Relaxed point defects in Ca5Al6O14 (Cmc21)

Each is one defect in a periodic cell, named by the atoms that it adds and removes. Nearby atoms may have rearranged, and its site needn't be the most stable one. Unless it was free, the lattice is the bulk crystal's, which may come from another functional.

One O vacancy (Al24Ca20O55, charge +2), loosely relaxed in r2SCAN:
99
Lattice="0 -10.9775 0 11.2647 0 0 5.6324 -5.4888 10.2839" pbc="T T T"
Ca 0.158 -10.691 0.105
Ca 5.359 -5.388 0.112
Ca 9.761 -7.487 0.407
Ca 4.039 -1.956 0.38
Ca 1.644 -7.47 0.463
Ca 7.154 -1.784 0.622
O 5.604 -11.017 1.123
O 11.327 -5.559 1.12
O 5.653 -3.342 1.293
O 11.386 -8.81 1.511
O 8.211 -5.788 1.539
O 8.685 -11.27 1.622
O 3.254 -5.704 1.611
O 8.75 -3.062 1.634
O 2.364 -11.153 1.699
O 8.153 -8.539 1.669
O 2.446 -2.982 1.661
O 3.162 -8.49 1.838
O 5.68 -7.032 1.762
O 11.203 -1.516 1.753
Al 4.086 -7.096 2.445
Al 7.316 -7.126 2.356
Al 9.589 -1.664 2.351
Al 1.551 -1.617 2.394
Al 8.527 -9.898 2.732
Al 8.36 -4.448 2.682
Al 2.912 -4.332 2.707
Al 2.703 -9.865 2.849
Al 5.621 -10.919 2.868
Al 11.286 -5.456 2.868
Al 5.643 -3.285 3.049
Al 11.28 -8.728 3.236
O 5.682 -12.567 3.524
O 9.828 -4.779 3.607
O 12.716 -4.717 3.607
O 4.176 -10.305 3.689
O 7.056 -10.226 3.653
O 11.326 -7.043 3.687
O 9.861 -9.575 3.828
O 7.03 -4.098 3.757
O 4.187 -3.906 3.812
O 9.333 -12.707 4.073
O 12.94 -12.605 4.133
O 7.523 -7.135 4.093
O 12.745 -9.393 4.179
O 3.987 -7.063 4.173
Ca 3.83 -12.28 4.99
Ca 13.223 -6.456 5.004
Ca 7.336 -12.157 5.07
Ca 10.913 -11.455 5.083
Ca 9.534 -6.631 5.095
Ca 5.808 -5.721 5.181
Ca 4.305 -8.962 5.56
Ca 7.353 -8.973 5.57
Ca 9.548 -3.576 5.572
Ca 12.754 -3.462 5.607
Al 12.813 -9.421 6.123
O 5.661 -10.906 6.248
O 11.239 -5.361 6.271
O 11.099 -13.191 6.517
O 13.875 -10.749 6.469
O 5.786 -7.63 6.541
O 11.217 -9.6 6.64
O 13.671 -7.986 6.632
O 8.078 -5.229 6.732
O 7.996 -13.452 6.837
O 8.768 -10.763 6.761
O 14.293 -5.257 6.846
O 14.385 -13.438 6.904
O 8.89 -7.928 6.895
O 5.581 -4.062 6.926
Al 9.706 -9.397 7.478
Al 7.188 -14.859 7.558
Al 15.238 -14.876 7.561
Al 13.957 -11.946 7.783
Al 14.067 -6.717 7.837
Al 8.485 -12.119 7.878
Al 8.353 -6.546 7.884
Al 5.637 -11 7.985
Al 11.268 -5.483 8.014
Al 11.236 -13.159 8.245
Al 5.656 -7.709 8.269
O 11.401 -14.84 8.775
O 12.553 -12.137 8.816
O 7.039 -11.721 8.806
O 15.381 -11.551 8.765
O 5.751 -9.397 8.75
O 12.627 -6.351 8.802
O 9.789 -6.083 8.807
O 15.35 -7.218 8.913
O 9.753 -12.557 9.024
O 7.049 -6.916 9.007
O 9.579 -9.385 9.22
O 7.427 -14.823 9.292
O 15.179 -14.837 9.312
Ca 7.509 -9.812 10.144
Ca 13.143 -15.324 10.176
Ca 9.531 -15.166 10.215
Ca 15.353 -9.755 10.274

One O vacancy (Al24Ca20O55, charge +1, atomic moments summing to 0.3 μB), relaxed in r2SCAN:
99
Lattice="0 -10.9775 0 11.2647 0 0 5.6324 -5.4888 10.2839" pbc="T T T"
Ca 0.118 -10.695 0.083
Ca 5.504 -5.313 0.052
Ca 9.743 -7.47 0.416
Ca 4.04 -1.965 0.385
Ca 1.634 -7.467 0.469
Ca 7.171 -1.922 0.517
O 5.59 -11.048 1.118
O 11.311 -5.588 1.118
O 5.601 -3.335 1.347
O 11.38 -8.82 1.509
O 8.676 -11.284 1.61
O 8.214 -5.808 1.571
O 3.209 -5.7 1.627
O 2.367 -11.142 1.704
O 8.137 -8.552 1.671
O 5.682 -7.006 1.743
O 8.776 -3.075 1.671
O 2.437 -2.97 1.668
O 3.168 -8.482 1.833
O 11.199 -1.473 1.777
Al 4.087 -7.071 2.419
Al 7.305 -7.139 2.362
Al 9.582 -1.661 2.359
Al 1.551 -1.601 2.396
Al 8.525 -9.913 2.721
Al 8.368 -4.459 2.696
Al 2.907 -4.321 2.711
Al 5.628 -10.951 2.859
Al 2.712 -9.854 2.852
Al 11.276 -5.46 2.859
Al 5.628 -3.283 3.088
Al 11.287 -8.736 3.236
O 5.674 -12.573 3.579
O 7.057 -10.241 3.648
O 9.827 -4.793 3.632
O 12.703 -4.708 3.605
O 4.189 -10.305 3.679
O 11.332 -7.049 3.686
O 9.86 -9.582 3.817
O 7.028 -4.106 3.769
O 4.167 -3.908 3.846
O 9.34 -12.69 4.087
O 12.939 -12.604 4.135
O 7.515 -7.147 4.1
O 12.752 -9.397 4.18
O 4.005 -7.057 4.153
Ca 3.818 -12.264 4.999
Ca 13.237 -6.459 4.99
Ca 7.346 -12.147 5.083
Ca 10.942 -11.445 5.083
Ca 9.543 -6.645 5.09
Ca 5.801 -5.728 5.185
Ca 4.313 -8.954 5.539
Ca 7.359 -8.986 5.569
Ca 9.552 -3.571 5.575
Ca 12.759 -3.459 5.605
Al 12.82 -9.412 6.179
O 5.677 -10.886 6.255
O 11.233 -5.357 6.268
O 11.103 -13.193 6.519
O 13.873 -10.759 6.462
O 5.798 -7.634 6.536
O 11.197 -9.587 6.609
O 13.703 -7.973 6.605
O 8.08 -5.228 6.736
O 8.002 -13.446 6.85
O 8.769 -10.757 6.758
O 14.299 -5.251 6.821
O 14.387 -13.435 6.893
O 8.889 -7.926 6.889
O 5.583 -4.055 6.928
Al 9.705 -9.392 7.487
Al 7.19 -14.856 7.562
Al 15.233 -14.873 7.559
Al 13.959 -11.944 7.797
Al 14.079 -6.714 7.833
Al 8.498 -12.105 7.887
Al 8.359 -6.548 7.885
Al 5.643 -10.993 7.994
Al 11.266 -5.483 8.01
Al 11.233 -13.178 8.251
Al 5.669 -7.696 8.265
O 15.411 -11.598 8.749
O 5.718 -9.385 8.748
O 11.373 -14.852 8.785
O 12.58 -12.222 8.834
O 7.051 -11.706 8.81
O 12.647 -6.301 8.78
O 9.794 -6.094 8.802
O 15.408 -7.103 8.901
O 9.766 -12.548 9.021
O 7.066 -6.921 9.012
O 9.555 -9.384 9.224
O 7.422 -14.823 9.294
O 15.17 -14.831 9.309
Ca 13.132 -15.357 10.184
Ca 9.524 -15.186 10.226
Ca 7.471 -9.809 10.169
Ca 15.211 -9.74 10.184

One Ca vacancy (Al24Ca19O56, charge -2), relaxed in r2SCAN:
99
Lattice="0 -10.9775 0 11.2647 0 0 5.6324 -5.4888 10.2839" pbc="T T T"
Ca 1.804 -4.7 0.026
Ca 5.569 -5.22 0.067
Ca 3.897 -1.984 0.346
Ca 10.189 -7.554 0.353
Ca 7.152 -1.93 0.454
O 5.662 -11.001 1.091
O 11.149 -5.431 1.157
O 5.536 -3.247 1.376
O 11.244 -9.098 1.474
O 2.479 -11.251 1.613
O 8.71 -11.226 1.63
O 8.113 -5.684 1.572
O 3.234 -8.522 1.736
O 8.256 -8.451 1.65
O 5.681 -7.013 1.738
O 3.341 -5.613 1.662
O 2.363 -3.044 1.677
O 8.762 -3.001 1.727
O 11.226 -1.463 1.777
Al 4.037 -7.1 2.347
Al 7.319 -7.094 2.313
Al 1.573 -1.619 2.376
Al 9.617 -1.591 2.385
Al 2.741 -9.876 2.706
Al 8.602 -9.827 2.711
Al 8.351 -4.397 2.732
Al 5.667 -10.902 2.826
Al 2.916 -4.325 2.756
Al 11.251 -5.454 2.87
Al 11.31 -8.793 3.147
Al 5.62 -3.211 3.108
O 5.751 -12.511 3.6
O 4.193 -10.317 3.64
O 7.098 -10.176 3.611
O 11.264 -7.082 3.589
O 12.718 -4.797 3.644
O 9.804 -4.784 3.671
O 6.992 -4.073 3.782
O 9.858 -9.498 3.905
O 12.76 -9.471 3.897
O 4.141 -3.79 3.89
O 9.482 -12.602 4.131
O 13.029 -12.614 4.116
O 3.893 -7.081 4.111
O 7.462 -7.133 4.068
Ca 3.884 -12.236 4.99
Ca 13.083 -6.688 5.005
Ca 7.464 -12.055 5.066
Ca 9.492 -6.693 5.052
Ca 5.686 -5.793 5.097
Ca 11.301 -11.229 5.16
Ca 4.005 -9.03 5.554
Ca 7.233 -8.958 5.557
Ca 9.695 -3.499 5.557
Ca 12.872 -3.516 5.569
O 5.583 -10.888 6.238
O 11.288 -5.395 6.259
O 11.279 -13.151 6.482
O 5.623 -7.698 6.508
O 8.135 -5.279 6.569
O 14.363 -5.233 6.728
O 8.067 -13.47 6.798
O 14.446 -13.431 6.842
O 8.674 -10.74 6.787
O 13.753 -10.699 6.75
O 13.667 -7.943 6.839
O 5.611 -4.034 6.751
O 11.22 -9.57 6.934
O 8.825 -7.936 6.868
Al 7.222 -3.945 7.38
Al 15.302 -14.868 7.472
Al 12.837 -9.364 7.542
Al 9.597 -9.394 7.552
Al 8.441 -12.128 7.908
Al 13.989 -12.055 7.867
Al 14.161 -6.58 7.867
Al 8.351 -6.499 7.858
Al 5.604 -11.009 7.987
Al 11.282 -5.476 8.01
Al 11.258 -13.164 8.218
Al 5.658 -7.762 8.258
O 11.3 -14.838 8.737
O 6.963 -11.806 8.748
O 15.425 -11.67 8.783
O 5.641 -9.429 8.783
O 12.725 -6.154 8.796
O 9.827 -6.141 8.758
O 9.811 -12.485 8.925
O 12.647 -12.383 8.924
O 7.087 -7.021 8.939
O 15.491 -6.978 8.922
O 7.445 -15.214 9.049
O 15.194 -14.85 9.207
O 9.442 -9.409 9.285
O 13 -9.292 9.275
Ca 9.372 -15.058 10.116
Ca 13.114 -15.205 10.182
Ca 15.066 -9.819 10.215
Ca 5.749 -16.267 10.269

One Ca vacancy (Al24Ca19O56, charge -1, atomic moments summing to 0.8 μB), relaxed in r2SCAN:
99
Lattice="0 -10.9775 0 11.2647 0 0 5.6324 -5.4888 10.2839" pbc="T T T"
Ca 11.153 -10.818 0.059
Ca 5.619 -5.223 0.08
Ca 1.837 -4.753 0.053
Ca 10.156 -7.506 0.357
Ca 3.925 -2.004 0.377
Ca 7.17 -1.937 0.449
O 5.656 -10.965 1.092
O 11.145 -5.421 1.153
O 11.267 -9.069 1.438
O 5.564 -3.25 1.387
O 2.514 -11.27 1.614
O 8.769 -11.215 1.605
O 8.082 -5.677 1.569
O 3.218 -8.536 1.721
O 8.264 -8.454 1.653
O 5.674 -7.058 1.724
O 3.35 -5.618 1.676
O 2.372 -3.057 1.673
O 8.762 -3 1.741
O 11.233 -1.474 1.791
Al 4.029 -7.117 2.338
Al 7.313 -7.103 2.308
Al 1.591 -1.628 2.374
Al 9.623 -1.603 2.406
Al 2.742 -9.889 2.708
Al 8.612 -9.831 2.71
Al 8.342 -4.402 2.737
Al 5.669 -10.898 2.832
Al 2.926 -4.327 2.769
Al 11.255 -5.446 2.865
Al 11.328 -8.789 3.123
Al 5.629 -3.211 3.121
O 5.746 -12.507 3.602
O 4.202 -10.304 3.641
O 7.116 -10.194 3.603
O 11.274 -7.081 3.57
O 12.719 -4.791 3.645
O 9.799 -4.796 3.667
O 6.997 -4.071 3.808
O 9.884 -9.504 3.879
O 12.757 -9.485 3.888
O 4.155 -3.804 3.9
O 9.481 -12.598 4.143
O 13.042 -12.618 4.114
O 3.885 -7.099 4.1
O 7.448 -7.133 4.066
Ca 3.88 -12.221 4.996
Ca 9.499 -6.724 5.011
Ca 13.079 -6.684 5.004
Ca 7.465 -12.063 5.074
Ca 5.641 -5.806 5.059
Ca 11.319 -11.229 5.155
Ca 7.199 -8.963 5.548
Ca 9.711 -3.498 5.547
Ca 3.986 -9.023 5.551
Ca 12.875 -3.505 5.567
O 5.605 -10.865 6.237
O 11.265 -5.41 6.256
O 11.279 -13.151 6.486
O 5.609 -7.679 6.498
O 8.152 -5.277 6.611
O 13.755 -10.693 6.742
O 14.346 -5.229 6.735
O 5.586 -4.051 6.746
O 8.069 -13.493 6.826
O 8.666 -10.758 6.793
O 13.653 -7.94 6.837
O 14.454 -13.418 6.852
O 11.218 -9.587 6.942
O 8.82 -7.969 6.853
Al 7.198 -3.958 7.3
Al 15.281 -14.866 7.474
Al 12.836 -9.366 7.542
Al 9.598 -9.423 7.552
Al 8.396 -6.554 7.817
Al 8.449 -12.133 7.915
Al 13.997 -12.034 7.872
Al 14.14 -6.582 7.865
Al 5.63 -10.976 7.986
Al 11.278 -5.478 8.004
Al 11.26 -13.16 8.219
Al 5.649 -7.717 8.239
O 11.294 -14.841 8.736
O 6.954 -11.845 8.751
O 15.436 -11.615 8.775
O 5.737 -9.383 8.785
O 12.712 -6.155 8.803
O 9.813 -6.138 8.768
O 9.809 -12.495 8.94
O 12.654 -12.384 8.927
O 15.464 -6.993 8.936
O 7.034 -6.809 8.88
O 7.348 -15.199 9.079
O 15.187 -14.853 9.211
O 9.426 -9.394 9.283
O 13.011 -9.293 9.275
Ca 13.104 -15.18 10.175
Ca 9.481 -15.121 10.193
Ca 15.1 -9.773 10.212

One Al vacancy (Al23Ca20O56, charge -3), loosely relaxed in r2SCAN:
99
Lattice="0 -10.9775 0 11.2647 0 0 5.6324 -5.4888 10.2839" pbc="T T T"
Ca 0.343 -10.8 0.125
Ca 3.814 -10.003 0.203
Ca 1.712 -7.574 0.433
Ca 4.004 -2.056 0.414
Ca 7.229 -1.939 0.433
Ca 9.778 -7.483 0.492
O 5.768 -11.102 1.116
O 11.221 -5.45 1.102
O 2.467 -11.488 1.196
O 5.63 -3.336 1.345
O 11.383 -8.821 1.42
O 3.386 -8.369 1.501
O 3.13 -5.669 1.503
O 8.775 -11.271 1.578
O 8.276 -5.784 1.642
O 8.104 -8.524 1.724
O 2.42 -3.095 1.743
O 8.808 -3.029 1.695
O 5.698 -6.726 1.788
O 11.284 -1.498 1.816
Al 4.047 -7.02 2.284
Al 1.69 -1.576 2.338
Al 7.28 -7.078 2.386
Al 9.666 -1.621 2.396
Al 8.62 -9.923 2.707
Al 8.367 -4.391 2.722
Al 11.191 -5.407 2.836
Al 2.876 -4.459 2.751
Al 5.744 -10.97 2.861
Al 5.617 -3.302 3.081
Al 11.376 -8.738 3.166
O 11.038 -7.024 3.51
O 5.746 -12.616 3.58
O 12.658 -4.813 3.648
O 7.219 -10.338 3.66
O 9.985 -9.657 3.744
O 9.803 -4.7 3.684
O 4.484 -10.254 3.752
O 7.001 -4.136 3.77
O 4.165 -3.961 3.836
O 3.729 -6.847 4.003
O 9.497 -12.673 4.13
O 13.117 -12.541 4.089
O 7.353 -7.174 4.129
O 12.625 -9.065 4.32
Ca 3.945 -12.043 4.996
Ca 12.822 -6.739 5.013
Ca 9.351 -6.62 5.029
Ca 7.468 -12.18 5.058
Ca 3.544 -8.872 5.071
Ca 5.495 -5.758 5.119
Ca 11.437 -11.152 5.15
Ca 6.953 -9.059 5.544
Ca 13.004 -3.465 5.506
Ca 9.783 -3.474 5.605
O 5.73 -11.146 6.308
O 11.243 -5.412 6.274
O 5.366 -7.716 6.405
O 11.404 -13.17 6.506
O 8.634 -10.709 6.725
O 8.216 -5.226 6.71
O 14.552 -13.412 6.832
O 13.713 -10.737 6.77
O 8.725 -7.973 6.772
O 14.42 -5.199 6.786
O 8.137 -13.455 6.862
O 13.553 -7.908 6.854
O 5.686 -4.073 6.914
O 11.189 -9.614 7.011
Al 7.306 -14.886 7.521
Al 9.544 -9.381 7.491
Al 12.828 -9.37 7.533
Al 15.347 -14.84 7.553
Al 8.354 -6.594 7.83
Al 14.022 -12.085 7.876
Al 8.51 -12.046 7.866
Al 14.106 -6.576 7.851
Al 5.65 -11.062 8.021
Al 11.215 -5.487 8.021
Al 5.511 -7.746 8.134
Al 11.281 -13.199 8.244
O 5.671 -9.414 8.687
O 11.164 -14.867 8.789
O 9.923 -12.279 8.848
O 7.078 -11.733 8.843
O 15.452 -11.671 8.828
O 6.921 -6.903 8.76
O 9.819 -6.286 8.756
O 12.685 -6.126 8.797
O 12.738 -12.537 8.982
O 15.356 -7.109 8.954
O 7.492 -14.876 9.246
O 9.358 -9.319 9.226
O 15.147 -14.783 9.28
O 13.012 -9.364 9.274
Ca 15.106 -9.737 10.141
Ca 13.063 -15.219 10.158
Ca 11.187 -10.685 10.228
Ca 7.375 -9.838 10.241

One Al vacancy (Al23Ca20O56, charge -2, atomic moments summing to 0.8 μB), loosely relaxed in r2SCAN:
99
Lattice="0 -10.9775 0 11.2647 0 0 5.6324 -5.4888 10.2839" pbc="T T T"
Ca 0.271 -10.762 0.098
Ca 3.805 -10.012 0.161
Ca 1.728 -7.571 0.448
Ca 4.008 -2.074 0.404
Ca 7.245 -1.957 0.403
Ca 9.784 -7.471 0.486
O 5.762 -11.114 1.069
O 11.239 -5.492 1.101
O 2.53 -11.486 1.242
O 5.645 -3.328 1.348
O 11.396 -8.815 1.432
O 3.127 -5.712 1.539
O 8.76 -11.259 1.587
O 3.408 -8.417 1.587
O 8.267 -5.767 1.635
O 8.103 -8.515 1.715
O 2.409 -3.11 1.722
O 8.826 -3.019 1.69
O 5.701 -6.739 1.808
O 11.287 -1.466 1.801
Al 4.069 -7.026 2.342
Al 1.686 -1.589 2.33
Al 7.292 -7.069 2.391
Al 9.67 -1.607 2.389
Al 8.6 -9.906 2.712
Al 2.875 -4.452 2.747
Al 8.378 -4.378 2.721
Al 5.75 -10.992 2.793
Al 11.208 -5.422 2.837
Al 5.623 -3.292 3.082
Al 11.385 -8.746 3.181
O 11.076 -7.033 3.535
O 5.693 -12.589 3.583
O 7.164 -10.314 3.643
O 4.42 -10.223 3.627
O 12.67 -4.821 3.654
O 9.818 -4.705 3.676
O 9.962 -9.628 3.753
O 7.026 -4.082 3.784
O 4.179 -3.98 3.822
O 9.496 -12.636 4.128
O 13.091 -12.582 4.084
O 7.38 -7.152 4.134
O 3.762 -6.901 4.058
O 12.664 -9.115 4.299
Ca 3.866 -12.083 4.986
Ca 12.862 -6.742 5.009
Ca 9.388 -6.616 5.044
Ca 7.45 -12.167 5.053
Ca 11.383 -11.181 5.136
Ca 5.538 -5.75 5.137
Ca 3.602 -8.887 5.198
Ca 12.954 -3.498 5.538
Ca 7.027 -9.02 5.557
Ca 9.749 -3.473 5.595
O 5.654 -11.047 6.249
O 11.256 -5.395 6.271
O 5.389 -7.726 6.415
O 11.363 -13.165 6.51
O 8.625 -10.706 6.725
O 8.213 -5.22 6.714
O 8.113 -13.443 6.847
O 14.535 -13.42 6.827
O 13.733 -10.735 6.761
O 8.74 -7.965 6.791
O 14.416 -5.205 6.78
O 13.562 -7.915 6.856
O 5.682 -4.068 6.911
O 11.189 -9.62 6.989
Al 7.3 -14.877 7.523
Al 15.343 -14.846 7.549
Al 9.554 -9.385 7.497
Al 12.822 -9.382 7.525
Al 8.352 -6.584 7.84
Al 14.013 -12.084 7.874
Al 8.5 -12.049 7.865
Al 14.112 -6.577 7.853
Al 5.629 -11.039 7.987
Al 11.219 -5.484 8.018
Al 5.52 -7.738 8.15
Al 11.261 -13.199 8.25
O 5.675 -9.409 8.693
O 11.16 -14.867 8.796
O 7.044 -11.744 8.814
O 15.449 -11.669 8.81
O 6.921 -6.886 8.779
O 9.82 -6.278 8.76
O 12.688 -6.127 8.788
O 9.892 -12.302 8.875
O 12.724 -12.531 8.974
O 15.358 -7.105 8.962
O 9.374 -9.345 9.233
O 7.494 -14.86 9.251
O 15.174 -14.8 9.284
O 13.013 -9.372 9.264
Ca 13.071 -15.215 10.146
Ca 15.11 -9.745 10.139
Ca 11.213 -10.7 10.242
Ca 7.381 -9.858 10.226

One interstitial O atom (Al24Ca20O57, charge -2), relaxed in r2SCAN:
101
Lattice="0 -10.9775 0 11.2647 0 0 5.6324 -5.4888 10.2839" pbc="T T T"
Ca 11.266 -10.666 0.207
Ca 9.635 -7.433 0.433
Ca 4.06 -1.962 0.416
Ca 7.235 -1.997 0.435
Ca 1.575 -7.381 0.473
O 5.497 -11.046 1.112
O 11.292 -5.455 1.092
O 11.249 -8.632 1.354
O 5.623 -3.321 1.364
O 8.492 -11.311 1.5
O 2.309 -11.17 1.628
O 3.125 -5.744 1.608
O 8.158 -5.727 1.611
O 11.243 -1.857 1.551
O 3.179 -8.504 1.711
O 8.083 -8.535 1.713
O 5.641 -6.951 1.691
O 2.524 -2.998 1.725
O 8.792 -2.987 1.724
Al 1.518 -1.65 2.341
Al 4.044 -7.094 2.365
Al 7.249 -7.094 2.363
Al 9.699 -1.459 2.373
Al 2.911 -4.399 2.73
Al 8.376 -4.353 2.737
Al 5.619 -10.943 2.849
O 10.449 -10.66 2.809
Al 8.686 -9.932 2.759
Al 2.65 -9.841 2.761
Al 11.271 -5.445 2.837
Al 11.09 -8.867 3.122
Al 5.628 -3.264 3.099
O 11.3 -7.064 3.52
O 5.567 -12.559 3.602
O 4.15 -10.266 3.626
O 7.099 -10.311 3.608
O 9.829 -4.784 3.642
O 12.718 -4.774 3.641
O 4.228 -4.045 3.822
O 7.056 -3.973 3.834
O 12.668 -9.358 3.89
O 9.396 -12.72 4.125
O 12.964 -12.614 4.088
O 9.469 -8.874 4.067
O 3.885 -7.113 4.104
O 7.299 -6.978 4.096
Ca 13.024 -6.788 4.946
Ca 9.487 -6.736 4.937
Ca 7.382 -12.182 5.024
Ca 3.77 -12.129 5.022
Ca 11.168 -11.281 5.06
Ca 5.632 -5.71 5.152
Ca 7.362 -8.916 5.421
Ca 4.105 -8.976 5.57
Ca 9.611 -3.531 5.572
Ca 12.825 -3.542 5.58
O 5.606 -10.917 6.242
O 11.264 -5.4 6.256
O 11.232 -13.176 6.494
O 5.697 -7.641 6.485
O 8.743 -10.689 6.73
O 13.837 -10.687 6.722
O 14.339 -5.182 6.748
O 14.438 -13.41 6.843
O 13.714 -7.933 6.819
O 8.124 -5.174 6.78
O 8.028 -13.402 6.872
O 11.279 -9.58 6.93
O 8.865 -7.901 6.852
O 5.602 -4.019 6.936
Al 12.902 -9.367 7.503
Al 9.659 -9.348 7.508
Al 7.209 -14.823 7.567
Al 15.252 -14.836 7.551
Al 14.134 -6.55 7.845
Al 8.507 -12.021 7.869
Al 14.021 -12.023 7.866
Al 8.383 -6.543 7.858
Al 5.627 -10.954 7.984
Al 11.262 -5.477 7.996
Al 11.259 -13.171 8.228
Al 5.651 -7.646 8.222
O 5.608 -9.336 8.713
O 11.276 -14.847 8.771
O 7.071 -11.602 8.799
O 15.466 -11.642 8.796
O 12.679 -6.201 8.779
O 9.821 -6.143 8.794
O 9.837 -12.414 8.936
O 12.664 -12.363 8.909
O 15.482 -6.892 8.896
O 7.094 -6.964 8.963
O 13.088 -9.335 9.241
O 7.389 -14.787 9.3
O 15.065 -14.795 9.283
O 9.481 -9.32 9.251
Ca 9.447 -15.244 10.194
Ca 7.37 -9.664 10.184
Ca 15.171 -9.696 10.241
Ca 13.045 -15.34 10.268
Ca 11.28 -10.702 10.252

One interstitial O atom (Al24Ca20O57, charge -1, atomic moments summing to 0.9 μB), loosely relaxed in r2SCAN:
101
Lattice="0 -10.9775 0 11.2647 0 0 5.6324 -5.4888 10.2839" pbc="T T T"
Ca 11.266 -10.677 0.04
Ca 9.646 -7.448 0.414
Ca 4.038 -1.961 0.422
Ca 7.22 -1.997 0.423
Ca 1.576 -7.415 0.457
O 5.542 -11.049 1.107
O 11.279 -5.481 1.091
O 11.243 -8.705 1.348
O 5.609 -3.308 1.355
O 8.544 -11.292 1.523
O 2.403 -11.167 1.631
O 3.108 -5.721 1.597
O 8.18 -5.733 1.593
O 3.205 -8.484 1.692
O 8.06 -8.526 1.68
O 5.644 -6.892 1.712
O 2.444 -2.986 1.706
O 8.811 -3 1.707
O 11.214 -1.552 1.674
Al 4.041 -7.061 2.358
Al 7.254 -7.078 2.352
Al 1.551 -1.588 2.367
Al 9.612 -1.507 2.414
Al 8.6 -9.906 2.719
Al 2.881 -4.374 2.72
Al 8.378 -4.369 2.73
Al 5.629 -10.947 2.846
Al 2.705 -9.82 2.751
Al 11.261 -5.439 2.836
O 10.378 -10.537 3.084
Al 11.165 -8.806 3.113
Al 5.617 -3.267 3.091
O 11.292 -7.053 3.533
O 5.598 -12.561 3.598
O 4.18 -10.257 3.634
O 7.091 -10.296 3.622
O 9.825 -4.781 3.647
O 12.701 -4.767 3.641
O 4.192 -4.002 3.812
O 7.032 -4.023 3.799
O 12.717 -9.332 3.875
O 9.464 -8.882 4.016
O 9.374 -12.744 4.146
O 12.995 -12.593 4.108
O 3.888 -7.097 4.097
O 7.36 -7.034 4.093
Ca 7.376 -12.169 5.049
Ca 3.808 -12.141 5.024
Ca 13.04 -6.761 4.953
Ca 9.5 -6.693 4.988
Ca 5.645 -5.726 5.128
Ca 11.272 -11.315 5.169
Ca 7.301 -8.936 5.474
Ca 4.079 -8.973 5.56
Ca 12.846 -3.552 5.579
Ca 9.629 -3.538 5.585
O 5.61 -10.897 6.245
O 11.262 -5.425 6.254
O 11.253 -13.195 6.509
O 5.673 -7.648 6.487
O 8.74 -10.697 6.729
O 13.798 -10.703 6.716
O 14.338 -5.192 6.739
O 14.45 -13.418 6.834
O 8.84 -7.916 6.848
O 13.708 -7.94 6.818
O 8.141 -5.189 6.762
O 8.038 -13.413 6.863
O 11.265 -9.565 6.91
O 5.614 -4.051 6.923
Al 7.221 -14.837 7.545
Al 15.263 -14.847 7.528
Al 9.649 -9.353 7.511
Al 12.887 -9.365 7.5
Al 14.133 -6.558 7.84
Al 8.511 -12.037 7.866
Al 14.011 -12.04 7.857
Al 8.373 -6.552 7.859
Al 5.626 -10.962 7.986
Al 11.256 -5.5 7.994
Al 11.262 -13.188 8.243
Al 5.637 -7.664 8.222
O 5.615 -9.348 8.733
O 11.269 -14.868 8.764
O 15.458 -11.652 8.783
O 7.065 -11.632 8.79
O 9.815 -6.164 8.793
O 12.681 -6.208 8.777
O 9.837 -12.424 8.939
O 12.674 -12.394 8.923
O 15.476 -6.898 8.902
O 7.063 -6.932 8.955
O 13.065 -9.341 9.238
O 7.391 -14.802 9.281
O 15.085 -14.81 9.263
O 9.474 -9.328 9.25
Ca 9.457 -15.262 10.192
Ca 13.045 -15.337 10.223
Ca 11.265 -10.693 10.25
Ca 15.128 -9.756 10.214
Ca 7.395 -9.734 10.18
